Relaxed structures from a DFT study of Ag at the coincidence interface of Cu(111) with Si-terminated 3C-SiC(111)

They can include metastable forms and reference structures, such as a clean host or a free molecule. Learned potentials proposed many of the starting structures, and made any amorphous part.

A periodic cell (AgC36Cu90Si36), relaxed in r2SCAN with the first 31 atoms held:
163
Lattice="8.8487 2.1895 0 -6.3205 6.5684 0 0 0 24.6907" pbc="T T T"
Si -6.311 6.565 21.035
Si -2.102 2.193 21.056
Si 0.854 2.906 21.062
Si 3.801 3.646 21.059
Si -4.214 4.379 21.062
Si -1.255 5.106 21.078
Si 1.691 5.828 21.056
Si -3.354 7.295 21.056
Si -0.404 8.031 21.062
C 4.23 1.941 21.624
C 2.111 4.128 21.624
C 5.064 4.869 21.624
C 1.278 1.195 21.674
C 7.186 2.686 21.674
C -0.829 3.401 21.689
C -2.945 5.589 21.689
C 0.008 6.327 21.689
C 2.941 7.057 21.674
Cu 1.317 2.078 23.549
Cu -1.25 2.238 23.498
Cu 6.401 2.279 23.549
Cu -0.014 4.308 23.487
Cu -2.566 4.429 23.487
Cu -3.741 6.535 23.498
Cu 1.226 6.544 23.498
Cu -6.311 6.565 23.499
Cu -1.185 6.579 23.487
Cu 3.686 6.581 23.549
Cu 3.895 2.175 23.578
Cu 2.481 4.3 23.578
Cu 5.029 4.463 23.578
Cu -0.01 1.457 0.896
Cu 2.556 1.463 0.904
Cu 5.098 1.462 0.899
Cu 1.253 3.623 0.898
Cu -1.281 3.655 0.873
Cu 3.8 3.652 0.915
Cu 6.318 3.669 0.906
Cu 0.016 5.818 0.872
Cu 2.526 5.824 0.905
Cu -5.044 5.859 0.896
Cu -2.505 5.86 0.872
Cu 5.048 5.871 0.899
Cu 1.285 8.019 0.896
Cu -1.255 5.116 2.942
Cu 0.022 7.298 2.949
Cu 1.275 0.741 2.955
Cu -2.527 2.935 2.958
Cu -0.003 2.923 2.953
Cu 2.536 2.923 2.963
Cu 5.071 2.928 2.965
Cu 7.593 2.927 2.957
Cu -3.778 5.129 2.951
Cu 1.27 5.106 2.953
Cu 3.8 5.12 2.966
Cu -2.505 7.309 2.951
Cu 2.543 7.306 2.955
Cu 0.013 0.011 5.004
Cu -1.264 2.205 5.018
Cu 1.27 2.198 5.01
Cu 3.807 2.205 5.012
Cu 6.335 2.2 5.011
Cu -2.517 4.396 5.021
Cu 0.005 4.385 5.017
Cu 2.537 4.382 5.013
Cu 5.062 4.393 5.021
Cu -3.768 6.587 5.005
Cu -1.244 6.58 5.013
Cu 1.28 6.569 5.007
Cu 3.808 6.581 5.009
Cu -5.026 5.861 7.038
Cu 1.281 8.035 7.043
Cu 0.002 1.469 7.055
Cu 2.551 1.48 7.063
Cu 5.07 1.487 7.069
Cu 1.273 3.643 7.072
Cu -1.261 3.665 7.093
Cu 3.8 3.667 7.09
Cu 6.321 3.668 7.077
Cu 0.016 5.844 7.075
Cu 2.545 5.839 7.06
Cu -2.501 5.863 7.082
Cu 5.063 5.856 7.087
Cu 1.289 0.763 9.086
Cu -0.008 2.911 9.132
Cu 7.583 2.924 9.1
Cu 1.281 5.067 9.102
Cu -3.758 5.153 9.123
Cu -2.491 7.335 9.142
Cu 0.008 7.324 9.088
Cu 2.583 7.328 9.051
Cu -2.54 2.949 9.156
Cu 2.552 2.924 9.156
Cu 5.059 2.957 9.16
Cu -1.24 5.127 9.171
Cu 3.797 5.127 9.167
Cu 0.047 0.07 11.108
Cu -1.316 2.166 11.182
Cu 1.234 2.244 11.2
Cu 6.283 2.192 11.201
Ag 1.336 6.56 11.208
Cu 3.93 6.621 11.188
Cu -3.777 6.662 11.175
Cu 3.793 2.201 11.341
Cu -0.032 4.331 11.265
Cu 2.591 4.339 11.338
Cu -2.497 4.421 11.267
Cu 5.078 4.394 11.349
Cu -1.283 6.578 11.267
Si 2.951 0.731 13.448
Si 0.842 2.931 13.449
Si -4.179 4.373 13.449
Si 6.752 4.357 13.447
Si -1.256 5.101 13.433
Si -6.306 6.566 13.443
Si 3.804 3.641 13.471
Si 1.713 5.828 13.532
Si -0.426 8.007 13.452
C 1.269 1.222 14.106
C 4.219 1.937 14.12
C 7.171 2.655 14.103
C -0.843 3.4 14.111
C 2.119 4.124 14.132
C 5.072 4.857 14.114
C -2.934 5.598 14.114
C 0.009 6.31 14.124
C 2.98 7.055 14.117
Si 1.272 1.217 16.001
Si 4.221 1.941 16.017
Si 7.172 2.665 15.999
Si -0.837 3.4 16.007
Si 2.119 4.128 16.028
Si 5.069 4.858 16.013
Si -2.938 5.594 16.008
Si 0.007 6.317 16.018
Si 2.969 7.053 16.01
C -0.415 1.696 16.627
C 2.537 2.425 16.642
C 5.49 3.155 16.635
C -2.52 3.891 16.638
C 0.429 4.613 16.642
C 3.384 5.349 16.638
C -4.622 6.084 16.631
C -1.675 6.807 16.644
C 1.278 7.534 16.63
Si -0.413 1.699 18.521
Si 2.538 2.426 18.536
Si 5.489 3.159 18.532
Si -2.521 3.891 18.536
Si 0.429 4.614 18.539
Si 3.38 5.348 18.534
Si -4.624 6.08 18.524
Si -1.673 6.808 18.54
Si 1.274 7.536 18.523
C 3.802 3.645 19.147
C -6.311 6.564 19.143
C -2.092 2.188 19.151
C 0.849 2.907 19.155
C -4.209 4.382 19.155
C -1.255 5.104 19.17
C 1.691 5.837 19.152
C -3.362 7.288 19.155
C -0.404 8.025 19.155

A periodic cell (AgC36Cu90Si36), relaxed in r2SCAN with the first 31 atoms held:
163
Lattice="8.8487 2.1895 0 -6.3205 6.5684 0 0 0 24.6907" pbc="T T T"
Si -6.311 6.565 21.035
Si -2.102 2.193 21.056
Si 0.854 2.906 21.062
Si 3.801 3.646 21.059
Si -4.214 4.379 21.062
Si -1.255 5.106 21.078
Si 1.691 5.828 21.056
Si -3.354 7.295 21.056
Si -0.404 8.031 21.062
C 4.23 1.941 21.624
C 2.111 4.128 21.624
C 5.064 4.869 21.624
C 1.278 1.195 21.674
C 7.186 2.686 21.674
C -0.829 3.401 21.689
C -2.945 5.589 21.689
C 0.008 6.327 21.689
C 2.941 7.057 21.674
Cu 1.317 2.078 23.549
Cu -1.25 2.238 23.498
Cu 6.401 2.279 23.549
Cu -0.014 4.308 23.487
Cu -2.566 4.429 23.487
Cu -3.741 6.535 23.498
Cu 1.226 6.544 23.498
Cu -6.311 6.565 23.499
Cu -1.185 6.579 23.487
Cu 3.686 6.581 23.549
Cu 3.895 2.175 23.578
Cu 2.481 4.3 23.578
Cu 5.029 4.463 23.578
Cu -0.005 1.442 0.897
Cu 2.56 1.448 0.904
Cu 5.103 1.446 0.899
Cu -1.276 3.641 0.872
Cu 1.259 3.608 0.898
Cu 3.804 3.637 0.914
Cu 6.323 3.654 0.906
Cu -5.04 5.844 0.897
Cu -2.501 5.845 0.872
Cu 0.021 5.804 0.872
Cu 2.532 5.811 0.906
Cu 5.054 5.857 0.899
Cu 1.29 8.004 0.899
Cu -1.245 5.089 2.941
Cu 1.283 0.711 2.957
Cu -2.514 2.906 2.954
Cu 0.007 2.896 2.951
Cu 2.546 2.893 2.964
Cu 5.081 2.897 2.964
Cu 7.602 2.897 2.96
Cu -3.771 5.099 2.952
Cu 1.281 5.079 2.953
Cu 3.811 5.091 2.963
Cu -2.498 7.277 2.951
Cu 0.029 7.268 2.954
Cu 2.551 7.277 2.96
Cu -1.244 2.162 5.016
Cu 1.284 2.157 5.01
Cu 3.823 2.156 5.01
Cu 6.348 2.155 5.018
Cu 0.018 4.348 5.013
Cu 2.553 4.341 5.011
Cu -2.502 4.352 5.015
Cu 5.084 4.351 5.01
Cu -3.761 6.537 5.006
Cu -1.235 6.538 5.018
Cu 1.293 6.526 5.017
Cu 3.819 6.534 5.013
Cu 2.554 8.726 5.013
Cu 2.568 1.399 7.047
Cu 0.031 1.416 7.064
Cu 5.092 1.426 7.088
Cu -1.241 3.609 7.087
Cu 1.276 3.608 7.058
Cu 3.846 3.618 7.058
Cu 6.354 3.614 7.071
Cu -5.022 5.788 7.054
Cu -2.489 5.796 7.084
Cu 0.026 5.795 7.082
Cu 2.559 5.778 7.074
Cu 5.087 5.802 7.079
Cu 1.299 7.977 7.058
Cu 1.279 0.635 9.104
Cu 7.616 2.855 9.103
Cu -3.744 5.079 9.141
Cu 1.271 5.074 9.145
Cu 0.059 7.237 9.135
Cu 2.571 7.234 9.101
Cu -0.026 2.844 9.151
Cu -2.52 2.883 9.153
Ag 2.586 2.86 9.233
Cu 5.156 2.878 9.166
Cu -1.223 5.04 9.176
Cu 3.847 5.105 9.166
Cu -2.427 7.208 9.159
Cu 2.546 8.693 11.123
Cu -1.321 2.091 11.189
Cu 6.35 2.052 11.206
Cu 1.363 6.471 11.179
Cu 3.886 6.549 11.207
Cu -3.753 6.58 11.189
Cu 1.203 2.116 11.3
Cu -2.495 4.34 11.276
Cu 0.022 4.284 11.271
Cu 5.072 4.301 11.325
Cu -1.191 6.467 11.268
Cu 2.561 4.346 11.438
Cu 3.858 2.099 11.464
Si 0.004 0.012 13.447
Si -2.099 2.189 13.448
Si -1.259 5.116 13.432
Si 2.938 0.744 13.459
Si 0.837 2.955 13.473
Si 3.808 3.661 13.49
Si -4.184 4.389 13.451
Si 1.708 5.855 13.455
Si -0.424 8.016 13.455
C 1.26 1.238 14.113
C 4.217 1.949 14.12
C 7.163 2.674 14.106
C -0.848 3.419 14.12
C 2.117 4.152 14.126
C 5.073 4.876 14.122
C -2.937 5.613 14.114
C 0.012 6.322 14.111
C 2.972 7.068 14.107
Si 1.267 1.228 16.007
Si 4.219 1.951 16.02
Si 7.168 2.677 16.001
Si -0.84 3.413 16.012
Si 2.118 4.146 16.023
Si 5.068 4.871 16.018
Si -2.94 5.605 16.009
Si 0.01 6.327 16.007
Si 2.964 7.063 16.002
C -0.419 1.708 16.63
C 2.534 2.438 16.638
C 5.487 3.166 16.636
C -2.522 3.903 16.642
C 0.428 4.625 16.641
C 3.382 5.361 16.638
C -4.627 6.092 16.63
C -1.674 6.816 16.64
C 1.275 7.544 16.627
Si -0.415 1.705 18.523
Si 2.537 2.433 18.534
Si 5.487 3.165 18.533
Si -2.522 3.898 18.539
Si 0.428 4.621 18.538
Si 3.378 5.355 18.534
Si -4.626 6.085 18.523
Si -1.673 6.814 18.538
Si 1.273 7.542 18.521
C 3.801 3.651 19.146
C -6.312 6.57 19.143
C -2.094 2.193 19.153
C 0.848 2.913 19.155
C -4.21 4.387 19.156
C -1.255 5.11 19.171
C 1.689 5.843 19.153
C -3.363 7.294 19.152
C -0.405 8.03 19.155

A periodic cell (AgC36Cu90Si36), relaxed in r2SCAN with the first 31 atoms held:
163
Lattice="8.8487 2.1895 0 -6.3205 6.5684 0 0 0 24.6907" pbc="T T T"
Si -6.311 6.565 21.035
Si -2.102 2.193 21.056
Si 0.854 2.906 21.062
Si 3.801 3.646 21.059
Si -4.214 4.379 21.062
Si -1.255 5.106 21.078
Si 1.691 5.828 21.056
Si -3.354 7.295 21.056
Si -0.404 8.031 21.062
C 4.23 1.941 21.624
C 2.111 4.128 21.624
C 5.064 4.869 21.624
C 1.278 1.195 21.674
C 7.186 2.686 21.674
C -0.829 3.401 21.689
C -2.945 5.589 21.689
C 0.008 6.327 21.689
C 2.941 7.057 21.674
Cu 1.317 2.078 23.549
Cu -1.25 2.238 23.498
Cu 6.401 2.279 23.549
Cu -0.014 4.308 23.487
Cu -2.566 4.429 23.487
Cu -3.741 6.535 23.498
Cu 1.226 6.544 23.498
Cu -6.311 6.565 23.499
Cu -1.185 6.579 23.487
Cu 3.686 6.581 23.549
Cu 3.895 2.175 23.578
Cu 2.481 4.3 23.578
Cu 5.029 4.463 23.578
Cu -0.001 1.444 0.896
Cu 2.565 1.45 0.905
Cu 5.107 1.45 0.902
Cu -1.271 3.644 0.872
Cu 1.264 3.609 0.897
Cu 3.81 3.639 0.915
Cu 6.327 3.656 0.907
Cu -5.036 5.847 0.895
Cu -2.495 5.849 0.872
Cu 0.026 5.806 0.872
Cu 2.537 5.811 0.904
Cu 5.058 5.861 0.898
Cu 1.294 8.006 0.896
Cu 0.016 2.899 2.95
Cu -1.235 5.095 2.941
Cu 1.292 0.716 2.954
Cu -2.508 2.913 2.954
Cu 2.558 2.897 2.964
Cu 5.09 2.903 2.971
Cu 7.609 2.901 2.956
Cu -3.762 5.11 2.95
Cu 1.292 5.081 2.95
Cu 3.823 5.097 2.962
Cu -2.487 7.284 2.958
Cu 0.039 7.273 2.955
Cu 2.559 7.279 2.953
Cu -1.237 2.168 5.008
Cu 1.3 2.163 5.006
Cu 3.838 2.166 5.025
Cu 6.362 2.161 5.021
Cu 2.578 4.349 5.006
Cu -2.496 4.369 5.01
Cu 0.036 4.352 5.009
Cu 5.096 4.359 5.022
Cu -6.283 6.535 4.998
Cu -1.217 6.544 5.025
Cu 1.306 6.527 5.012
Cu 3.835 6.547 5.006
Cu -3.748 6.557 5.014
Cu 0.043 1.394 7.022
Cu -1.25 3.635 7.049
Cu 1.344 3.623 7.041
Cu -4.998 5.804 7.049
Cu 2.584 1.442 7.084
Cu 5.115 1.432 7.095
Cu 3.855 3.616 7.097
Cu 6.367 3.62 7.084
Cu -2.479 5.826 7.089
Cu 0.052 5.79 7.091
Cu 2.589 5.796 7.062
Cu 5.097 5.811 7.082
Cu 1.315 7.972 7.052
Cu 1.363 0.649 9.106
Cu 7.608 2.819 9.104
Cu -3.72 5.08 9.136
Cu 1.36 5.09 9.147
Cu 0.076 7.24 9.14
Cu 2.611 7.251 9.097
Cu -2.543 2.884 9.166
Ag 0.05 2.869 9.163
Cu 2.651 2.873 9.191
Cu 5.122 2.882 9.182
Cu -1.226 5.116 9.18
Cu 3.843 5.066 9.165
Cu -2.44 7.281 9.167
Cu -6.26 6.526 11.117
Cu -1.288 2.082 11.242
Cu 6.375 2.066 11.215
Cu 1.402 6.492 11.181
Cu -3.715 6.575 11.195
Cu 3.926 6.552 11.193
Cu 1.32 2.14 11.302
Cu 0.068 4.338 11.349
Cu 2.61 4.337 11.333
Cu 5.111 4.322 11.347
Cu -2.446 4.35 11.268
Cu -1.169 6.503 11.279
Cu 3.862 2.137 11.382
Si -0.004 0.009 13.445
Si -4.193 4.386 13.449
Si -1.262 5.112 13.441
Si 2.935 0.745 13.455
Si 0.835 2.951 13.475
Si 3.796 3.657 13.475
Si 6.743 4.372 13.466
Si 1.696 5.847 13.452
Si -0.432 8.012 13.458
C 1.254 1.233 14.112
C 4.21 1.948 14.117
C 7.157 2.667 14.113
C -0.852 3.413 14.127
C 2.113 4.149 14.127
C 5.063 4.872 14.12
C -2.944 5.61 14.111
C 0.005 6.32 14.119
C 2.963 7.064 14.103
Si 1.263 1.225 16.006
Si 4.214 1.949 16.017
Si 7.163 2.672 16.005
Si -0.843 3.41 16.018
Si 2.114 4.143 16.021
Si 5.062 4.868 16.018
Si -2.945 5.603 16.008
Si 0.005 6.325 16.011
Si 2.958 7.06 15.999
C -0.422 1.704 16.632
C 2.53 2.436 16.638
C 5.482 3.163 16.637
C -2.526 3.9 16.642
C 0.424 4.623 16.643
C 3.377 5.36 16.638
C -4.631 6.089 16.628
C -1.679 6.814 16.64
C 1.272 7.541 16.63
Si -0.417 1.703 18.524
Si 2.534 2.431 18.534
Si 5.484 3.164 18.533
Si -2.525 3.896 18.539
Si 0.426 4.619 18.54
Si 3.376 5.354 18.534
Si -4.628 6.083 18.522
Si -1.676 6.812 18.538
Si 1.271 7.54 18.523
C 3.798 3.649 19.146
C -6.314 6.568 19.143
C -2.096 2.192 19.153
C 0.846 2.911 19.156
C -4.212 4.386 19.156
C -1.258 5.109 19.171
C 1.688 5.842 19.154
C -3.365 7.292 19.153
C -0.407 8.029 19.155

A periodic cell (AgC36Cu90Si36), relaxed in r2SCAN with the first 31 atoms held:
163
Lattice="8.8487 2.1895 0 -6.3205 6.5684 0 0 0 24.6907" pbc="T T T"
Si -6.311 6.565 21.035
Si -2.102 2.193 21.056
Si 0.854 2.906 21.062
Si 3.801 3.646 21.059
Si -4.214 4.379 21.062
Si -1.255 5.106 21.078
Si 1.691 5.828 21.056
Si -3.354 7.295 21.056
Si -0.404 8.031 21.062
C 4.23 1.941 21.624
C 2.111 4.128 21.624
C 5.064 4.869 21.624
C 1.278 1.195 21.674
C 7.186 2.686 21.674
C -0.829 3.401 21.689
C -2.945 5.589 21.689
C 0.008 6.327 21.689
C 2.941 7.057 21.674
Cu 1.317 2.078 23.549
Cu -1.25 2.238 23.498
Cu 6.401 2.279 23.549
Cu -0.014 4.308 23.487
Cu -2.566 4.429 23.487
Cu -3.741 6.535 23.498
Cu 1.226 6.544 23.498
Cu -6.311 6.565 23.499
Cu -1.185 6.579 23.487
Cu 3.686 6.581 23.549
Cu 3.895 2.175 23.578
Cu 2.481 4.3 23.578
Cu 5.029 4.463 23.578
Cu -0.008 1.452 0.896
Cu 2.558 1.459 0.905
Cu 5.101 1.457 0.9
Cu 1.257 3.617 0.899
Cu 3.802 3.647 0.918
Cu -1.279 3.65 0.872
Cu 6.319 3.663 0.906
Cu 0.019 5.813 0.872
Cu 2.53 5.82 0.905
Cu -5.041 5.856 0.895
Cu -2.502 5.856 0.871
Cu 5.05 5.867 0.9
Cu 1.288 8.013 0.896
Cu -1.249 5.107 2.939
Cu 0.027 7.287 2.949
Cu 1.278 0.735 2.955
Cu -2.524 2.925 2.955
Cu 0.001 2.914 2.951
Cu 2.542 2.914 2.971
Cu 5.075 2.917 2.971
Cu 7.596 2.914 2.954
Cu -3.774 5.123 2.95
Cu 1.278 5.096 2.954
Cu 3.805 5.111 2.971
Cu -2.501 7.3 2.953
Cu 2.55 7.297 2.954
Cu -1.259 2.182 5.006
Cu 1.274 2.192 5.016
Cu 3.816 2.189 5.024
Cu 6.34 2.178 5.016
Cu -2.512 4.382 5.01
Cu 0.016 4.372 5.011
Cu 2.547 4.369 5.025
Cu 5.069 4.379 5.025
Cu -6.301 6.567 5.003
Cu -3.771 6.581 5.004
Cu -1.238 6.566 5.01
Cu 1.297 6.558 5.005
Cu 3.819 6.57 5.014
Cu 0.054 5.843 7.05
Cu 0.015 1.451 7.053
Cu 2.55 1.474 7.073
Cu 5.084 1.455 7.091
Cu -1.249 3.618 7.052
Cu 1.284 3.643 7.092
Cu 3.815 3.644 7.103
Cu 6.328 3.636 7.075
Cu -5.034 5.843 7.051
Cu 2.568 5.825 7.072
Cu 5.08 5.838 7.091
Cu -2.524 5.857 7.051
Cu 1.296 8.021 7.052
Cu 1.295 0.731 9.102
Cu 0.042 2.858 9.142
Cu 7.606 2.915 9.103
Cu -3.817 5.123 9.139
Cu 0.072 7.335 9.14
Cu 2.561 7.288 9.101
Cu -2.551 2.877 9.16
Cu 2.564 2.918 9.179
Cu 5.078 2.92 9.18
Ag -1.233 5.105 9.204
Cu 1.354 5.079 9.158
Cu 3.822 5.097 9.177
Cu -2.507 7.359 9.158
Cu -6.293 6.565 11.114
Cu 6.352 2.136 11.22
Cu -1.293 2.159 11.189
Cu 1.25 2.208 11.22
Cu 1.348 6.526 11.183
Cu -3.758 6.632 11.184
Cu 3.866 6.592 11.213
Cu 2.577 4.382 11.349
Cu 3.809 2.197 11.356
Cu 0.041 4.343 11.355
Cu -2.529 4.387 11.354
Cu 5.086 4.361 11.355
Cu -1.21 6.589 11.354
Si -6.313 6.566 13.44
Si 2.949 0.735 13.451
Si 0.84 2.939 13.459
Si 3.802 3.647 13.475
Si -4.18 4.376 13.459
Si 6.749 4.365 13.451
Si -1.255 5.106 13.457
Si 1.704 5.839 13.45
Si -0.426 8.004 13.459
C 1.264 1.224 14.103
C 4.217 1.941 14.121
C 7.167 2.66 14.103
C -0.845 3.402 14.124
C 2.116 4.139 14.121
C 5.071 4.86 14.121
C -2.937 5.603 14.123
C 0.015 6.314 14.124
C 2.972 7.054 14.102
Si 1.269 1.219 16
Si 4.219 1.943 16.018
Si 7.169 2.667 16
Si -0.838 3.402 16.016
Si 2.117 4.136 16.018
Si 5.067 4.86 16.018
Si -2.94 5.597 16.015
Si 0.011 6.319 16.015
Si 2.964 7.053 16
C -0.417 1.697 16.629
C 2.534 2.43 16.637
C 5.488 3.157 16.637
C -2.521 3.893 16.643
C 0.429 4.616 16.643
C 3.381 5.352 16.637
C -4.627 6.084 16.629
C -1.673 6.809 16.643
C 1.277 7.537 16.629
Si -0.414 1.699 18.523
Si 2.537 2.428 18.533
Si 5.488 3.16 18.533
Si -2.522 3.892 18.539
Si 0.429 4.615 18.539
Si 3.379 5.35 18.533
Si -4.626 6.08 18.522
Si -1.673 6.809 18.539
Si 1.274 7.538 18.522
C 3.801 3.646 19.146
C -6.312 6.565 19.144
C -2.093 2.188 19.153
C 0.848 2.908 19.156
C -4.21 4.383 19.155
C -1.255 5.106 19.171
C 1.69 5.839 19.153
C -3.363 7.29 19.153
C -0.404 8.026 19.155

A periodic cell (AgC36Cu90Si36), relaxed in r2SCAN with the first 31 atoms held:
163
Lattice="8.8487 2.1895 0 -6.3205 6.5684 0 0 0 24.6907" pbc="T T T"
Si -6.311 6.565 21.035
Si -2.102 2.193 21.056
Si 0.854 2.906 21.062
Si 3.801 3.646 21.059
Si -4.214 4.379 21.062
Si -1.255 5.106 21.078
Si 1.691 5.828 21.056
Si -3.354 7.295 21.056
Si -0.404 8.031 21.062
C 4.23 1.941 21.624
C 2.111 4.128 21.624
C 5.064 4.869 21.624
C 1.278 1.195 21.674
C 7.186 2.686 21.674
C -0.829 3.401 21.689
C -2.945 5.589 21.689
C 0.008 6.327 21.689
C 2.941 7.057 21.674
Cu 1.317 2.078 23.549
Cu -1.25 2.238 23.498
Cu 6.401 2.279 23.549
Cu -0.014 4.308 23.487
Cu -2.566 4.429 23.487
Cu -3.741 6.535 23.498
Cu 1.226 6.544 23.498
Cu -6.311 6.565 23.499
Cu -1.185 6.579 23.487
Cu 3.686 6.581 23.549
Cu 3.895 2.175 23.578
Cu 2.481 4.3 23.578
Cu 5.029 4.463 23.578
Cu -0.002 1.446 0.896
Cu 5.105 1.449 0.897
Cu 2.563 1.452 0.904
Cu -1.275 3.643 0.872
Cu 1.261 3.612 0.899
Cu 3.807 3.641 0.916
Cu 6.325 3.656 0.905
Cu -5.038 5.847 0.897
Cu -2.499 5.848 0.872
Cu 0.023 5.805 0.872
Cu 2.534 5.813 0.908
Cu 5.054 5.859 0.9
Cu 1.293 8.006 0.896
Cu -1.242 5.091 2.94
Cu 0.036 7.272 2.949
Cu 1.289 0.72 2.955
Cu -2.515 2.909 2.954
Cu 0.01 2.903 2.951
Cu 2.551 2.901 2.965
Cu 5.085 2.902 2.963
Cu 7.609 2.903 2.954
Cu -3.768 5.106 2.952
Cu 1.285 5.083 2.959
Cu 3.813 5.097 2.971
Cu -2.493 7.284 2.95
Cu 2.555 7.283 2.961
Cu -1.243 2.17 5.011
Cu 1.285 2.172 5.007
Cu 3.829 2.168 5.009
Cu 6.364 2.165 5.003
Cu 2.558 4.348 5.025
Cu -2.501 4.352 5.01
Cu 0.024 4.355 5.022
Cu 5.08 4.352 5.02
Cu -6.282 6.547 5.009
Cu -1.224 6.541 5.008
Cu 1.3 6.534 5.018
Cu 3.825 6.547 5.019
Cu -3.753 6.552 5.005
Cu 2.55 1.449 7.042
Cu 5.131 1.447 7.043
Cu 0.027 1.431 7.055
Cu -1.232 3.614 7.087
Cu 1.294 3.616 7.087
Cu 3.827 3.609 7.1
Cu 6.354 3.626 7.069
Cu -5.004 5.813 7.061
Cu -2.482 5.785 7.052
Cu 0.039 5.803 7.091
Cu 2.57 5.793 7.078
Cu 5.085 5.797 7.085
Cu 1.322 7.992 7.053
Cu 1.265 0.699 9.107
Cu 0.031 2.858 9.145
Cu 7.613 2.878 9.101
Cu -3.763 5.044 9.14
Cu 0.13 7.248 9.134
Cu 2.598 7.25 9.103
Cu -2.498 2.899 9.156
Cu 2.55 2.925 9.18
Cu 5.129 2.95 9.171
Cu -1.179 5.021 9.182
Cu 1.316 5.048 9.155
Cu 3.827 5.065 9.175
Ag -2.449 7.283 9.192
Cu 2.547 8.709 11.122
Cu -1.284 2.107 11.189
Cu 6.345 2.069 11.199
Cu 1.264 2.16 11.226
Cu 1.387 6.474 11.182
Cu 3.893 6.54 11.211
Cu 0.049 4.292 11.28
Cu 2.595 4.332 11.35
Cu 5.108 4.322 11.347
Cu -2.473 4.36 11.268
Cu -1.15 6.472 11.336
Cu -3.795 6.556 11.262
Cu 3.829 2.143 11.453
Si 0.005 0.006 13.447
Si 6.748 4.371 13.447
Si -1.261 5.113 13.445
Si 2.936 0.743 13.475
Si 0.838 2.946 13.453
Si 3.799 3.658 13.482
Si -4.186 4.388 13.456
Si 1.705 5.849 13.454
Si -0.428 8.01 13.455
C 1.254 1.235 14.115
C 4.215 1.948 14.122
C 7.161 2.667 14.104
C -0.848 3.411 14.114
C 2.112 4.146 14.121
C 5.069 4.871 14.117
C -2.938 5.609 14.124
C 0.012 6.319 14.119
C 2.969 7.063 14.11
Si 1.264 1.225 16.007
Si 4.217 1.949 16.021
Si 7.166 2.673 16
Si -0.841 3.408 16.01
Si 2.114 4.141 16.018
Si 5.065 4.867 16.016
Si -2.942 5.602 16.016
Si 0.009 6.324 16.012
Si 2.962 7.059 16.003
C -0.422 1.704 16.63
C 2.531 2.436 16.638
C 5.485 3.163 16.636
C -2.523 3.897 16.642
C 0.426 4.621 16.641
C 3.379 5.357 16.637
C -4.629 6.09 16.631
C -1.675 6.814 16.642
C 1.274 7.541 16.629
Si -0.416 1.703 18.523
Si 2.535 2.431 18.534
Si 5.486 3.164 18.533
Si -2.523 3.895 18.539
Si 0.427 4.618 18.538
Si 3.377 5.352 18.532
Si -4.627 6.083 18.523
Si -1.674 6.812 18.539
Si 1.272 7.54 18.522
C 3.8 3.649 19.146
C -6.313 6.568 19.143
C -2.095 2.191 19.153
C 0.847 2.911 19.155
C -4.211 4.385 19.155
C -1.256 5.108 19.171
C 1.689 5.841 19.152
C -3.364 7.293 19.153
C -0.405 8.029 19.155
